Relaxed point defects in GeSi9 (I-4)

Each is one defect in a periodic cell, named by the atoms that it adds and removes. Nearby atoms may have rearranged, and its site needn't be the most stable one. Unless it was free, the lattice is the bulk crystal's, which may come from another functional.

One interstitial Ge atom (Ge6Si45, charge +2), relaxed in r2SCAN:
51
Lattice="0 8.638 -5.4636 8.638 0 -5.4636 -4.319 -4.319 -8.1954" pbc="T T T"
Si 3.466 1.729 -16.384
Si 1.791 0.912 -14.961
Si 5.186 2.557 -15.023
Si 0.029 4.346 -14.99
Ge 4.328 4.323 -13.656
Ge 4.286 -4.197 -13.597
Si 2.609 -0.838 -13.641
Si 0.874 2.623 -13.644
Si 0.913 -1.74 -12.289
Si 4.336 0 -12.283
Si -0.846 1.744 -12.31
Si 2.597 3.426 -12.264
Si 6.084 5.159 -12.257
Si -2.552 5.239 -12.249
Si -1.809 3.417 -10.978
Si 1.734 5.188 -10.988
Si 5.292 6.949 -10.98
Si 1.736 -3.442 -10.902
Si 5.193 -1.703 -10.906
Ge 0 -0.008 -10.915
Si 3.467 1.71 -10.926
Si 6.944 3.449 -10.918
Si 3.555 6.114 -9.651
Si 3.466 -2.566 -9.57
Si 5.218 2.542 -9.606
Si -0.079 4.272 -9.629
Si -1.739 -0.868 -9.517
Si 1.773 0.852 -9.549
Si 6.906 7.783 -9.498
Si -0.857 -2.583 -8.182
Si 2.621 -0.87 -8.19
Si -2.594 0.863 -8.188
Si 6.059 0.881 -8.188
Si 0.859 2.533 -8.197
Ge 4.42 4.294 -8.183
Ge 1.75 5.181 -8.211
Si -0.897 6.072 -8.193
Si 2.635 7.829 -8.178
Si 0.884 -1.722 -6.86
Si 7.755 1.801 -6.858
Si 4.349 -0.002 -6.845
Si -0.882 1.743 -6.837
Si 0.837 6.998 -6.76
Si 2.619 3.351 -6.729
Ge 0.018 0.011 -5.459
Si 3.52 1.645 -5.397
Si 1.725 5.18 -5.407
Si -1.742 -0.838 -4.078
Si 1.746 0.89 -4.058
Si -0.001 4.315 -4.07
Si 0.886 2.611 -2.71
